Relaxed structures: Pnma BaCu2S2(001) on P21 Te2O5(10-1)

2 cells of BaCu2S2(001) on 2 of Te2O5(10-1), with [010] along [101]; the film is strained by +3.8% and +1.9% in the plane and −1.7% along its normal. The learned potential PET-MAD placed the film on the substrate, for up to three pairs of terminations. DFT then relaxed up to 6 Å on each side of the interface, with the rest of the substrate held and the rest of the film rigid, and the same atoms of each slab alone.

The interface (20 Ba, 40 Cu, 80 O, 40 S and 32 Te atoms), relaxed in r2SCAN+rVV10:
212
Lattice="0 8.3112 0 -9.3615 0 0 0 0 60.48" pbc="T T F"
O -5.601 1.357 7.771
O -0.921 1.357 7.771
O -6.053 6.88 8.284
O -1.373 6.88 8.284
Te -4.783 5.398 8.88
Te -0.102 5.398 8.88
Te -5.196 0.156 9.025
Te -0.515 0.156 9.025
O -8.536 7.078 9.326
O -3.856 7.078 9.326
O -7.769 4.603 9.529
O -3.088 4.603 9.529
O -8.544 1.357 9.852
O -3.863 1.357 9.852
O -6.208 0.047 10.632
O -1.527 0.047 10.632
O -5.422 5.278 10.728
O -0.742 5.278 10.728
O -6.5 2.749 10.824
O -1.819 2.749 10.824
Te -7.087 4.508 11.384
Te -2.406 4.508 11.384
Te -7.51 1.221 11.465
Te -2.829 1.221 11.465
O -8.379 8.001 12.107
O -3.698 8.001 12.107
O -8.619 2.595 12.324
O -3.938 2.595 12.324
O -6.311 1.174 13.016
O -1.63 1.174 13.016
O -6.001 4.062 13.168
O -1.32 4.062 13.168
Te -5.186 2.538 13.888
Te -0.505 2.538 13.888
Te -9.352 7.54 13.859
Te -4.672 7.54 13.859
O -8.923 0.985 14.486
O -4.242 0.985 14.486
O -7.709 6.898 14.48
O -3.029 6.898 14.48
O -8.651 3.644 14.855
O -3.97 3.644 14.855
O -6.311 2.309 15.433
O -1.63 2.309 15.433
O -6.583 4.969 15.803
O -1.902 4.969 15.803
O -5.369 7.367 15.809
O -0.688 7.367 15.809
Te -7.526 3.416 16.401
Te -2.845 3.416 16.401
Te -7.012 6.725 16.43
Te -2.331 6.725 16.43
O -8.377 1.897 17.051
O -3.696 1.897 17.051
O -8.637 4.744 17.299
O -3.957 4.744 17.299
O -6.297 3.344 17.918
O -1.616 3.344 17.918
O -6.036 6.191 18.166
O -1.356 6.191 18.166
Te -9.352 1.363 18.787
Te -4.672 1.363 18.787
Te -5.186 4.672 18.817
Te -0.505 4.672 18.817
O -7.709 0.721 19.409
O -3.029 0.721 19.409
O -8.923 3.119 19.414
O -4.242 3.119 19.414
O -8.651 5.778 19.784
O -3.97 5.778 19.784
O -6.311 4.443 20.362
O -1.63 4.443 20.362
O -5.369 1.189 20.737
O -0.688 1.189 20.737
O -6.583 7.102 20.732
O -1.902 7.102 20.732
Te -7.526 5.549 21.329
Te -2.845 5.549 21.329
Te -7.012 0.547 21.359
Te -2.331 0.547 21.359
O -8.37 4.04 22.004
O -3.682 4.026 22.052
O -8.649 6.891 22.173
O -4.022 6.856 22.187
O -6.321 5.467 22.901
O -1.626 5.545 22.9
O -6.083 0.038 23.129
O -1.386 0.061 23.124
Te -5.207 6.821 23.729
Te -9.301 3.494 23.793
Te -4.714 3.529 23.781
Te -0.435 6.875 23.751
O -7.68 2.769 24.361
O -3.068 2.787 24.439
O -8.873 5.292 24.402
O -4.22 5.283 24.415
O -3.905 8.041 24.488
O -8.539 7.941 24.624
O -6.162 6.657 25.411
O -1.57 6.72 25.376
O -5.446 3.38 25.736
O -0.697 3.434 25.711
Te -2.843 7.989 26.035
O -1.442 1.03 26.071
Te -2.387 2.776 26.316
O -6.809 0.86 26.471
Te -7.094 2.79 26.503
Te -7.589 7.395 26.476
O -3.791 1.226 26.678
O -3.628 6.885 27.22
O -6.49 6.92 27.996
O -6.146 2.843 28.172
Ba -4.726 5.005 28.638
Ba -4.876 0.61 28.974
S -1.991 2.608 29.376
S -1.887 6.781 29.624
Cu -1.121 0.55 29.7
Cu -1.173 4.68 29.684
Cu -7.433 6.826 29.835
Cu -7.364 2.751 29.898
S -8.266 0.65 30.239
S -8.338 4.765 30.257
Cu -3.253 3.009 31.208
S -5.532 2.676 31.331
S -5.563 6.771 31.296
Cu -3.226 6.82 31.408
Cu -6.553 4.702 31.921
Cu -6.567 0.554 31.983
Ba -0.12 2.636 32.483
Ba -0.085 6.814 32.476
S -2.617 0.537 32.617
S -2.618 4.748 32.615
S -7.298 0.548 34.236
Ba -4.684 2.623 34.162
S -7.298 4.704 34.236
Ba -4.684 6.778 34.162
Cu -1.895 0.528 34.78
Cu -1.895 4.683 34.78
S -0.97 2.625 35.504
Cu -7.911 2.681 35.489
Cu -7.911 6.836 35.489
S -0.97 6.78 35.504
S -3.877 0.569 36.345
S -3.877 4.724 36.345
Cu -6.305 0.527 36.36
Cu -6.305 4.682 36.36
Cu -2.957 2.666 37.071
Cu -2.957 6.822 37.071
S -6.912 2.638 37.608
S -6.912 6.794 37.608
Ba -0.167 0.574 37.691
Ba -0.167 4.729 37.691
Ba -4.848 0.567 39.233
Ba -4.848 4.723 39.233
S -2.234 2.638 39.315
S -2.234 6.794 39.315
Cu -7.634 2.663 39.854
Cu -7.634 6.819 39.854
Cu -1.621 0.512 40.563
S -8.557 0.567 40.578
S -8.557 4.723 40.578
Cu -1.621 4.668 40.563
S -5.653 2.62 41.419
Cu -3.231 2.677 41.433
S -5.653 6.775 41.419
Cu -3.231 6.832 41.433
Cu -6.576 0.52 42.145
Cu -6.576 4.676 42.145
S -2.616 0.555 42.685
S -2.616 4.711 42.685
Ba -0.004 2.617 42.762
Ba -0.004 6.772 42.762
Ba -4.684 2.623 44.309
Ba -4.684 6.778 44.309
S -7.298 0.548 44.384
S -7.298 4.704 44.384
Cu -1.895 0.528 44.927
Cu -1.895 4.683 44.927
Cu -7.911 2.681 45.637
Cu -7.911 6.836 45.637
S -0.97 2.625 45.652
S -0.97 6.78 45.652
Cu -6.305 0.527 46.508
S -3.877 0.569 46.493
Cu -6.305 4.682 46.508
S -3.877 4.724 46.493
Cu -2.957 2.666 47.219
Cu -2.957 6.822 47.219
Ba -0.167 0.574 47.838
S -6.912 2.638 47.756
Ba -0.167 4.729 47.838
S -6.912 6.794 47.756
Ba -4.772 0.571 49.442
S -2.268 2.649 49.409
Ba -4.772 4.727 49.442
S -2.268 6.805 49.409
Cu -7.597 2.652 49.983
Cu -7.597 6.807 49.983
Cu -1.805 0.573 50.532
Cu -1.805 4.729 50.532
S -8.704 0.573 50.697
S -8.704 4.729 50.697
S -5.894 2.651 51.849
S -5.894 6.806 51.849
Cu -6.76 0.572 51.906
Cu -6.76 4.728 51.906
Cu -3.702 2.652 52.384
Cu -3.702 6.807 52.384
Ba -0.445 2.651 52.633
Ba -0.445 6.807 52.633
S -2.709 0.575 52.662
S -2.709 4.73 52.662

The strained slab of Pnma BaCu2S2(001) alone (20 Ba, 40 Cu and 40 S atoms), relaxed in r2SCAN+rVV10:
100
Lattice="0 8.3112 0 -9.3615 0 0 0 0 38.4" pbc="T T F"
S -2.039 2.546 7.545
S -2.039 6.701 7.544
Ba -4.316 0.468 7.58
Ba -4.317 4.623 7.581
Cu -1.077 0.467 7.805
Cu -1.077 4.623 7.806
S -8.234 0.473 8.328
Cu -7.389 2.552 8.306
S -8.234 4.629 8.328
Cu -7.389 6.708 8.307
S -5.435 2.544 9.49
S -5.434 6.7 9.49
Cu -2.993 2.548 9.651
Cu -2.992 6.703 9.651
Cu -6.578 0.465 10.196
Cu -6.579 4.621 10.196
Ba -0.035 2.547 10.742
Ba -0.034 6.702 10.742
S -2.545 0.471 10.786
S -2.545 4.627 10.786
S -7.251 0.477 12.437
Ba -4.638 2.552 12.362
S -7.251 4.633 12.437
Ba -4.638 6.707 12.362
Cu -1.848 0.457 12.98
Cu -1.848 4.612 12.98
Cu -7.864 2.61 13.69
S -0.923 2.554 13.704
S -0.923 6.709 13.704
Cu -7.864 6.765 13.69
S -3.831 0.498 14.545
S -3.831 4.653 14.545
Cu -6.258 0.456 14.56
Cu -6.258 4.611 14.56
Cu -2.91 2.595 15.271
Cu -2.91 6.751 15.271
S -6.865 2.567 15.809
S -6.865 6.723 15.809
Ba -0.121 0.503 15.891
Ba -0.121 4.658 15.891
Ba -4.801 0.496 17.433
Ba -4.801 4.652 17.433
S -2.187 2.567 17.515
S -2.187 6.723 17.515
Cu -7.587 2.592 18.054
Cu -7.587 6.748 18.054
Cu -1.574 0.442 18.763
S -8.511 0.496 18.778
Cu -1.574 4.597 18.763
S -8.511 4.652 18.778
S -5.606 2.549 19.619
Cu -3.185 2.606 19.633
S -5.606 6.704 19.619
Cu -3.185 6.761 19.633
Cu -6.529 0.449 20.345
Cu -6.529 4.605 20.345
S -2.57 0.484 20.886
S -2.57 4.64 20.886
Ba -9.319 2.546 20.963
Ba -9.319 6.701 20.963
Ba -4.638 2.552 22.509
Ba -4.638 6.707 22.509
S -7.251 0.477 22.584
S -7.251 4.633 22.584
Cu -1.848 0.457 23.128
Cu -1.848 4.612 23.128
Cu -7.864 2.61 23.837
Cu -7.864 6.765 23.837
S -0.923 2.554 23.852
S -0.923 6.709 23.852
Cu -6.258 0.456 24.708
S -3.831 0.498 24.693
Cu -6.258 4.611 24.708
S -3.831 4.653 24.693
Cu -2.91 2.595 25.419
Cu -2.91 6.751 25.419
Ba -0.121 0.503 26.038
S -6.865 2.567 25.956
Ba -0.121 4.658 26.038
S -6.865 6.723 25.956
Ba -4.725 0.5 27.643
S -2.221 2.578 27.609
Ba -4.725 4.656 27.643
S -2.221 6.734 27.609
Cu -7.55 2.581 28.183
Cu -7.55 6.736 28.183
Cu -1.758 0.502 28.732
Cu -1.758 4.658 28.732
S -8.657 0.502 28.897
S -8.657 4.658 28.897
S -5.847 2.58 30.049
S -5.847 6.735 30.049
Cu -6.713 0.501 30.106
Cu -6.713 4.657 30.106
Cu -3.656 2.581 30.584
Cu -3.656 6.736 30.584
Ba -0.398 2.58 30.833
Ba -0.398 6.736 30.833
S -2.662 0.504 30.862
S -2.662 4.659 30.862

The interface (20 Ba, 40 Cu, 80 O, 40 S and 32 Te atoms), relaxed in r2SCAN+rVV10:
212
Lattice="0 8.3112 0 -9.3615 0 0 0 0 60.48" pbc="T T F"
O -5.601 1.357 7.507
O -0.921 1.357 7.507
O -6.053 6.88 8.019
O -1.373 6.88 8.019
Te -4.783 5.398 8.616
Te -0.102 5.398 8.616
Te -5.196 0.156 8.761
Te -0.515 0.156 8.761
O -8.536 7.078 9.061
O -3.856 7.078 9.061
O -7.769 4.603 9.265
O -3.088 4.603 9.265
O -8.544 1.357 9.587
O -3.863 1.357 9.587
O -6.208 0.047 10.367
O -1.527 0.047 10.367
O -5.422 5.278 10.464
O -0.742 5.278 10.464
O -6.5 2.749 10.559
O -1.819 2.749 10.559
Te -7.087 4.508 11.12
Te -2.406 4.508 11.12
Te -7.51 1.221 11.2
Te -2.829 1.221 11.2
O -8.379 8.001 11.843
O -3.698 8.001 11.843
O -8.619 2.595 12.059
O -3.938 2.595 12.059
O -6.311 1.174 12.752
O -1.63 1.174 12.752
O -6.001 4.062 12.904
O -1.32 4.062 12.904
Te -5.186 2.538 13.623
Te -0.505 2.538 13.623
Te -9.352 7.54 13.594
Te -4.672 7.54 13.594
O -8.923 0.985 14.221
O -4.242 0.985 14.221
O -7.709 6.898 14.216
O -3.029 6.898 14.216
O -8.651 3.644 14.591
O -3.97 3.644 14.591
O -6.311 2.309 15.169
O -1.63 2.309 15.169
O -6.583 4.969 15.538
O -1.902 4.969 15.538
O -5.369 7.367 15.544
O -0.688 7.367 15.544
Te -7.526 3.416 16.136
Te -2.845 3.416 16.136
Te -7.012 6.725 16.166
Te -2.331 6.725 16.166
O -8.377 1.897 16.787
O -3.696 1.897 16.787
O -8.637 4.744 17.035
O -3.957 4.744 17.035
O -6.297 3.344 17.654
O -1.616 3.344 17.654
O -6.036 6.191 17.902
O -1.356 6.191 17.902
Te -9.352 1.363 18.523
Te -4.672 1.363 18.523
Te -5.186 4.672 18.552
Te -0.505 4.672 18.552
O -7.709 0.721 19.144
O -3.029 0.721 19.144
O -8.923 3.119 19.15
O -4.242 3.119 19.15
O -8.651 5.778 19.519
O -3.97 5.778 19.519
O -6.311 4.443 20.097
O -1.63 4.443 20.097
O -5.369 1.189 20.473
O -0.688 1.189 20.473
O -6.583 7.102 20.467
O -1.902 7.102 20.467
Te -7.012 0.547 21.094
Te -2.331 0.547 21.094
Te -7.526 5.549 21.064
Te -2.845 5.549 21.064
O -8.295 3.953 21.641
O -3.755 4.056 21.778
O -8.703 6.861 21.826
O -3.937 6.891 22.012
O -1.64 5.446 22.585
O -6.285 5.581 22.689
O -1.346 8.299 22.798
O -5.957 0.12 22.907
Te -0.21 3.474 23.199
Te -5.05 3.725 23.373
Te -0.458 6.777 23.416
Te -5.064 6.974 23.654
O -8.057 2.517 23.871
O -8.877 5.143 23.855
O -3.615 2.601 24.106
O -4.245 5.269 24.183
O -8.451 7.757 24.222
O -3.696 7.934 24.524
O -1.111 3.606 25.04
O -1.408 6.592 25.061
O -1.597 1.097 25.253
O -5.953 3.772 25.323
O -6.07 6.9 25.334
Te -2.614 2.628 25.734
Te -7.575 2.865 25.816
O -6.636 1.308 26.114
Te -7.851 7.446 26.102
Te -2.47 7.83 26.132
O -8.156 5.638 26.423
O -3.513 0.983 26.823
O -3.303 6.41 26.976
O -1.07 7.908 27.395
Ba -5.486 5.295 27.627
Ba -0.768 5.403 28.145
Ba -5.348 1.181 28.586
S -7.757 3.167 28.611
S -7.406 7.319 28.82
Ba -0.301 0.886 29.824
S -2.807 2.973 30.174
S -2.792 7.207 30.368
Cu -7.218 3.736 30.662
Cu -3.426 5.076 30.731
Cu -6.746 7.164 30.965
S -5.659 5.168 31.309
Cu -3.356 0.951 31.382
S -5.742 0.868 31.575
Cu -1.54 3.523 31.971
Cu -1.438 6.482 31.971
S -8.66 3.026 32.243
S -8.655 7.177 32.264
Cu -7.716 5.131 32.844
Cu -7.711 0.965 32.881
Ba -4.853 3.048 33.491
Ba -4.676 7.133 33.516
S -2.335 1.028 33.571
S -2.234 5.059 33.594
Ba -0.261 3.042 35.118
Ba -0.261 7.197 35.118
S -7.009 0.967 35.193
S -7.009 5.123 35.193
Cu -3.05 0.947 35.736
Cu -3.05 5.102 35.736
Cu -6.396 3.1 36.446
Cu -6.396 7.255 36.446
S -3.975 3.044 36.461
S -3.975 7.199 36.461
Cu -8.002 0.946 37.317
S -1.068 0.988 37.302
Cu -8.002 5.101 37.317
S -1.068 5.144 37.302
Cu -1.988 3.085 38.028
Cu -1.988 7.241 38.028
Ba -4.778 0.993 38.647
S -7.395 3.057 38.565
Ba -4.778 5.149 38.647
S -7.395 7.213 38.565
Ba -0.098 0.986 40.19
Ba -0.098 5.142 40.19
S -2.712 3.057 40.271
S -2.712 7.213 40.271
Cu -6.673 3.083 40.811
Cu -6.673 7.238 40.811
Cu -3.325 0.932 41.52
S -5.75 0.986 41.535
S -5.75 5.142 41.535
Cu -3.325 5.087 41.52
S -8.654 3.039 42.376
Cu -1.714 3.096 42.389
S -8.654 7.194 42.376
Cu -1.714 7.251 42.389
Cu -7.731 0.939 43.101
Cu -7.731 5.095 43.101
S -2.329 0.974 43.642
S -2.329 5.13 43.642
Ba -4.941 3.036 43.719
Ba -4.941 7.191 43.719
S -7.009 0.967 45.341
Ba -0.261 3.042 45.266
S -7.009 5.123 45.341
Ba -0.261 7.197 45.266
Cu -3.05 0.947 45.884
Cu -3.05 5.102 45.884
S -3.975 3.044 46.609
Cu -6.396 3.1 46.594
S -3.975 7.199 46.609
Cu -6.396 7.255 46.594
S -1.068 0.988 47.45
S -1.068 5.144 47.45
Cu -8.002 0.946 47.464
Cu -8.002 5.101 47.464
Cu -1.988 3.085 48.175
Cu -1.988 7.241 48.175
S -7.394 3.029 48.647
S -7.394 7.185 48.647
Ba -4.918 0.974 48.8
Ba -4.918 5.13 48.8
Ba -9.204 0.958 50.262
Ba -9.204 5.114 50.262
S -2.643 3.068 50.476
S -2.643 7.224 50.476
Cu -3.2 0.993 51.375
Cu -3.2 5.148 51.375
S -5.462 0.976 51.909
S -5.462 5.131 51.909
Cu -6.305 3.053 51.986
Cu -6.305 7.209 51.986
Cu -1.298 3.035 52.156
Cu -1.298 7.19 52.156
Cu -7.596 0.957 52.896
S -8.655 3.031 52.948
Cu -7.596 5.112 52.896
S -8.655 7.186 52.948

The strained slab of Pnma BaCu2S2(001) alone (20 Ba, 40 Cu and 40 S atoms), relaxed in r2SCAN+rVV10:
100
Lattice="0 8.3112 0 -9.3615 0 0 0 0 38.4" pbc="T T F"
S -7.157 2.946 6.996
S -7.157 7.101 6.996
Ba -4.91 0.89 7.146
Ba -4.909 5.045 7.146
Ba -9.235 0.828 8.285
Ba -9.235 4.984 8.285
S -2.56 3.098 8.358
S -2.56 7.254 8.358
Cu -6.692 2.926 9.229
Cu -6.692 7.08 9.23
Cu -3.183 0.507 9.932
S -5.653 0.828 9.948
Cu -3.184 4.661 9.933
S -5.653 4.983 9.948
Cu -1.719 2.619 10.451
Cu -1.721 6.774 10.45
S -8.667 2.923 10.637
S -8.667 7.079 10.637
Cu -7.749 0.858 11.383
Cu -7.751 5.014 11.384
S -2.308 0.956 11.985
S -2.308 5.111 11.984
Ba -4.917 2.898 12.064
Ba -4.916 7.054 12.064
S -7.052 0.931 13.642
Ba -0.304 3.006 13.567
S -7.052 5.087 13.642
Ba -0.304 7.162 13.567
Cu -3.093 0.911 14.185
Cu -3.093 5.067 14.185
S -4.018 3.008 14.909
Cu -6.439 3.064 14.895
Cu -6.439 7.22 14.895
S -4.018 7.164 14.909
Cu -8.045 0.91 15.765
S -1.111 0.952 15.75
Cu -8.045 5.066 15.765
S -1.111 5.108 15.75
Cu -2.032 3.05 16.476
Cu -2.032 7.205 16.476
S -7.438 3.022 17.014
S -7.438 7.177 17.014
Ba -4.821 0.957 17.096
Ba -4.821 5.113 17.096
Ba -0.141 0.951 18.639
Ba -0.141 5.106 18.639
S -2.755 3.022 18.72
S -2.755 7.177 18.72
Cu -6.717 3.047 19.259
Cu -6.717 7.203 19.259
Cu -3.368 0.896 19.968
S -5.793 0.951 19.983
S -5.793 5.106 19.983
Cu -3.368 5.052 19.968
S -8.697 3.003 20.824
Cu -1.757 3.06 20.838
S -8.697 7.159 20.824
Cu -1.757 7.216 20.838
Cu -7.774 0.903 21.55
Cu -7.774 5.059 21.55
S -2.372 0.939 22.091
S -2.372 5.094 22.091
Ba -4.984 3 22.168
Ba -4.984 7.156 22.168
Ba -0.304 3.006 23.714
Ba -0.304 7.162 23.714
S -7.052 0.931 23.789
S -7.052 5.087 23.789
Cu -3.093 0.911 24.332
Cu -3.093 5.067 24.332
Cu -6.439 3.064 25.042
Cu -6.439 7.22 25.042
S -4.018 3.008 25.057
S -4.018 7.164 25.057
Cu -8.045 0.91 25.913
S -1.111 0.952 25.898
Cu -8.045 5.066 25.913
S -1.111 5.108 25.898
Cu -2.032 3.05 26.624
Cu -2.032 7.205 26.624
S -7.437 2.994 27.096
S -7.437 7.149 27.096
Ba -4.961 0.938 27.248
Ba -4.961 5.094 27.248
Ba -9.247 0.923 28.711
Ba -9.247 5.078 28.711
S -2.687 3.032 28.924
S -2.687 7.188 28.924
Cu -3.243 0.957 29.824
Cu -3.243 5.113 29.824
S -5.505 0.94 30.357
Cu -6.348 3.018 30.435
S -5.505 5.096 30.357
Cu -6.348 7.173 30.435
Cu -1.341 2.999 30.605
Cu -1.341 7.155 30.605
Cu -7.64 0.921 31.345
Cu -7.64 5.077 31.345
S -8.698 2.995 31.396
S -8.698 7.151 31.396

The interface (20 Ba, 40 Cu, 80 O, 40 S and 32 Te atoms), relaxed in r2SCAN+rVV10:
212
Lattice="0 8.3112 0 -9.3615 0 0 0 0 60.48" pbc="T T F"
O -5.601 1.357 7.76
O -0.921 1.357 7.76
O -6.053 6.88 8.272
O -1.373 6.88 8.272
Te -4.783 5.398 8.869
Te -0.102 5.398 8.869
Te -5.196 0.156 9.014
Te -0.515 0.156 9.014
O -8.536 7.078 9.314
O -3.856 7.078 9.314
O -7.769 4.603 9.518
O -3.088 4.603 9.518
O -8.544 1.357 9.841
O -3.863 1.357 9.841
O -6.208 0.047 10.62
O -1.527 0.047 10.62
O -5.422 5.278 10.717
O -0.742 5.278 10.717
O -6.5 2.749 10.812
O -1.819 2.749 10.812
Te -7.087 4.508 11.373
Te -2.406 4.508 11.373
Te -7.51 1.221 11.453
Te -2.829 1.221 11.453
O -8.379 8.001 12.096
O -3.698 8.001 12.096
O -8.619 2.595 12.313
O -3.938 2.595 12.313
O -6.311 1.174 13.005
O -1.63 1.174 13.005
O -6.001 4.062 13.157
O -1.32 4.062 13.157
Te -9.352 7.54 13.847
Te -4.672 7.54 13.847
Te -5.186 2.538 13.877
Te -0.505 2.538 13.877
O -8.923 0.985 14.474
O -4.242 0.985 14.474
O -7.709 6.898 14.469
O -3.029 6.898 14.469
O -8.651 3.644 14.844
O -3.97 3.644 14.844
O -6.311 2.309 15.422
O -1.63 2.309 15.422
O -6.583 4.969 15.792
O -1.902 4.969 15.792
O -5.369 7.367 15.797
O -0.688 7.367 15.797
Te -7.526 3.416 16.389
Te -2.845 3.416 16.389
Te -7.012 6.725 16.419
Te -2.331 6.725 16.419
O -8.377 1.897 17.04
O -3.696 1.897 17.04
O -8.637 4.744 17.288
O -3.957 4.744 17.288
O -6.297 3.344 17.907
O -1.616 3.344 17.907
O -6.036 6.191 18.155
O -1.356 6.191 18.155
Te -9.352 1.363 18.776
Te -4.672 1.363 18.776
Te -5.186 4.672 18.805
Te -0.505 4.672 18.805
O -7.709 0.721 19.397
O -3.029 0.721 19.397
O -8.923 3.119 19.403
O -4.242 3.119 19.403
O -8.651 5.778 19.773
O -3.97 5.778 19.773
O -6.311 4.443 20.351
O -1.63 4.443 20.351
O -5.369 1.189 20.726
O -0.688 1.189 20.726
O -6.583 7.102 20.72
O -1.902 7.102 20.72
Te -7.012 0.547 21.347
Te -2.331 0.547 21.347
Te -7.526 5.549 21.318
Te -2.845 5.549 21.318
O -3.667 4.014 21.943
O -8.39 4.024 21.979
O -8.65 6.863 22.236
O -3.922 6.917 22.211
O -6.266 5.482 22.827
O -1.6 5.485 22.869
O -5.982 0.04 23.072
O -1.363 0.039 23.122
Te -4.826 3.535 23.634
Te -0.223 3.591 23.593
Te -5.122 6.832 23.751
Te -0.499 6.847 23.809
O -4.155 5.238 24.249
O -8.006 2.706 24.261
O -3.237 2.666 24.252
O -8.937 5.228 24.367
O -8.572 7.925 24.68
O -3.916 7.897 24.801
O -6.261 6.636 25.246
O -1.579 6.615 25.396
O -5.641 3.601 25.462
O -6.287 1.165 25.602
O -0.933 3.407 25.552
O -1.971 0.925 25.955
Te -7.284 2.758 26.054
Te -2.578 2.721 26.159
Te -7.383 7.914 26.205
Te -2.948 7.585 26.464
O -8.502 1.117 26.752
O -3.944 6.097 27.053
O -7.922 6.472 27.283
O -4.08 0.56 27.523
Cu -9.313 5.534 28.22
Cu -5.744 0.3 28.339
S -1.367 7.215 28.404
Cu -0.089 0.888 28.479
S -1.502 2.614 28.675
Cu -4.466 6.266 28.836
Cu -3.75 1.915 28.919
Cu -7.008 6.455 29.251
S -7.851 4.347 29.421
Cu -5.654 4.057 29.532
S -7.521 0.384 29.586
Cu -8.522 2.371 30.349
Ba -1.989 4.732 30.843
S -4.543 2.657 30.865
Ba -1.994 0.437 31.004
S -4.6 6.693 30.952
Ba -6.568 0.473 32.426
Ba -6.75 4.696 32.441
S -9.279 2.504 32.537
S -9.3 6.696 32.626
Cu -3.88 2.623 33.137
Cu -3.882 6.702 33.187
S -2.927 0.508 33.819
Cu -0.502 0.454 33.804
Cu -0.502 4.609 33.804
S -2.927 4.664 33.819
Cu -8.253 2.618 34.674
S -5.832 2.561 34.66
S -5.832 6.717 34.66
Cu -8.253 6.774 34.674
Cu -4.908 0.461 35.386
Cu -4.908 4.617 35.386
S -8.868 0.497 35.927
S -8.868 4.652 35.927
Ba -2.119 2.558 36.004
Ba -2.119 6.713 36.004
S -4.187 0.489 37.626
Ba -6.8 2.564 37.55
S -4.187 4.645 37.626
Ba -6.8 6.72 37.55
Cu -0.228 0.469 38.169
Cu -0.228 4.625 38.169
Cu -3.574 2.622 38.878
S -1.153 2.566 38.893
S -1.153 6.722 38.893
Cu -3.574 6.778 38.878
S -7.607 0.51 39.734
Cu -5.179 0.468 39.749
Cu -5.179 4.624 39.749
S -7.607 4.666 39.734
Cu -8.528 2.607 40.46
Cu -8.528 6.763 40.46
S -4.572 2.58 40.998
S -4.572 6.735 40.998
Ba -1.956 0.515 41.08
Ba -1.956 4.671 41.08
Ba -6.637 0.509 42.622
Ba -6.637 4.664 42.622
S -9.251 2.579 42.704
S -9.251 6.735 42.704
Cu -3.851 2.605 43.243
Cu -3.851 6.76 43.243
S -2.927 0.508 43.967
Cu -0.502 0.454 43.952
Cu -0.502 4.609 43.952
S -2.927 4.664 43.967
Cu -8.253 2.618 44.822
S -5.832 2.561 44.808
S -5.832 6.717 44.808
Cu -8.253 6.774 44.822
Cu -4.908 0.461 45.534
Cu -4.908 4.617 45.534
S -8.868 0.497 46.074
S -8.868 4.652 46.074
Ba -2.119 2.558 46.151
Ba -2.119 6.713 46.151
Ba -6.743 2.56 47.668
Ba -6.743 6.716 47.668
S -4.157 0.487 47.766
S -4.157 4.643 47.766
Cu -0.269 0.485 48.287
Cu -0.269 4.64 48.287
Cu -3.61 2.586 49.06
S -1.18 2.564 49.053
Cu -3.61 6.742 49.06
S -1.18 6.72 49.053
S -7.557 0.485 49.768
S -7.557 4.641 49.768
Cu -5.126 0.475 49.914
Cu -5.126 4.631 49.914
Cu -8.586 2.564 50.472
Cu -8.586 6.72 50.472
S -4.529 2.56 51.214
S -4.529 6.716 51.214
Ba -1.854 0.489 51.341
Ba -1.854 4.644 51.341
Ba -6.91 0.489 52.589
Ba -6.91 4.645 52.589
S -9.155 2.562 52.68
S -9.155 6.718 52.68

The strained slab of Pnma BaCu2S2(001) alone (20 Ba, 40 Cu and 40 S atoms), relaxed in r2SCAN+rVV10:
100
Lattice="0 8.3112 0 -9.3615 0 0 0 0 38.4" pbc="T T F"
Cu -0.015 0.608 7.053
S -1.099 2.664 7.081
Cu -0.017 4.724 7.052
S -1.083 6.82 7.081
Cu -3.138 2.662 7.804
Cu -3.12 6.817 7.812
Cu -8.063 2.667 7.984
Cu -8.147 6.823 7.984
S -7.264 0.58 8.062
S -7.265 4.753 8.062
Cu -4.986 0.593 8.551
Cu -4.987 4.749 8.551
S -4.456 2.671 9.517
S -4.452 6.827 9.512
Ba -1.606 0.585 9.677
Ba -1.605 4.734 9.677
Ba -6.694 0.589 11.158
Ba -6.694 4.744 11.159
S -9.19 2.643 11.346
S -9.19 6.799 11.344
Cu -3.748 2.678 11.765
Cu -3.746 6.834 11.762
Cu -0.425 0.546 12.515
S -2.85 0.601 12.53
Cu -0.425 4.702 12.515
S -2.85 4.757 12.53
Cu -8.176 2.71 13.384
S -5.755 2.654 13.371
S -5.755 6.809 13.371
Cu -8.176 6.866 13.384
Cu -4.831 0.554 14.096
Cu -4.831 4.71 14.096
S -8.791 0.589 14.637
S -8.791 4.745 14.637
Ba -2.042 2.651 14.714
Ba -2.042 6.806 14.714
S -4.11 0.582 16.336
Ba -6.723 2.656 16.261
S -4.11 4.737 16.336
Ba -6.723 6.812 16.261
Cu -0.151 0.562 16.879
Cu -0.151 4.717 16.879
Cu -3.496 2.715 17.589
S -1.076 2.659 17.604
S -1.076 6.814 17.604
Cu -3.496 6.87 17.589
S -7.53 0.603 18.444
S -7.53 4.758 18.444
Cu -5.102 0.561 18.459
Cu -5.102 4.716 18.459
Cu -8.451 2.7 19.17
Cu -8.451 6.855 19.17
S -4.495 2.672 19.708
S -4.495 6.828 19.708
Ba -1.879 0.608 19.79
Ba -1.879 4.763 19.79
Ba -6.56 0.601 21.333
Ba -6.56 4.757 21.333
S -9.174 2.672 21.414
S -9.174 6.827 21.414
Cu -3.774 2.697 21.953
Cu -3.774 6.853 21.953
Cu -0.425 0.546 22.662
S -2.85 0.601 22.677
Cu -0.425 4.702 22.662
S -2.85 4.757 22.677
Cu -8.176 2.71 23.532
S -5.755 2.654 23.518
S -5.755 6.809 23.518
Cu -8.176 6.866 23.532
Cu -4.831 0.554 24.244
Cu -4.831 4.71 24.244
S -8.791 0.589 24.785
S -8.791 4.745 24.785
Ba -2.042 2.651 24.862
Ba -2.042 6.806 24.862
Ba -6.666 2.653 26.379
Ba -6.666 6.808 26.379
S -4.08 0.58 26.476
S -4.08 4.736 26.476
Cu -0.192 0.577 26.997
Cu -0.192 4.733 26.997
Cu -3.533 2.679 27.77
S -1.103 2.657 27.763
Cu -3.533 6.835 27.77
S -1.103 6.813 27.763
S -7.48 0.578 28.478
S -7.48 4.733 28.478
Cu -5.048 0.568 28.624
Cu -5.048 4.723 28.624
Cu -8.509 2.657 29.182
Cu -8.509 6.813 29.182
S -4.452 2.653 29.924
S -4.452 6.809 29.924
Ba -1.777 0.581 30.051
Ba -1.777 4.737 30.051
Ba -6.833 0.582 31.299
Ba -6.833 4.737 31.299
S -9.078 2.655 31.39
S -9.078 6.81 31.39
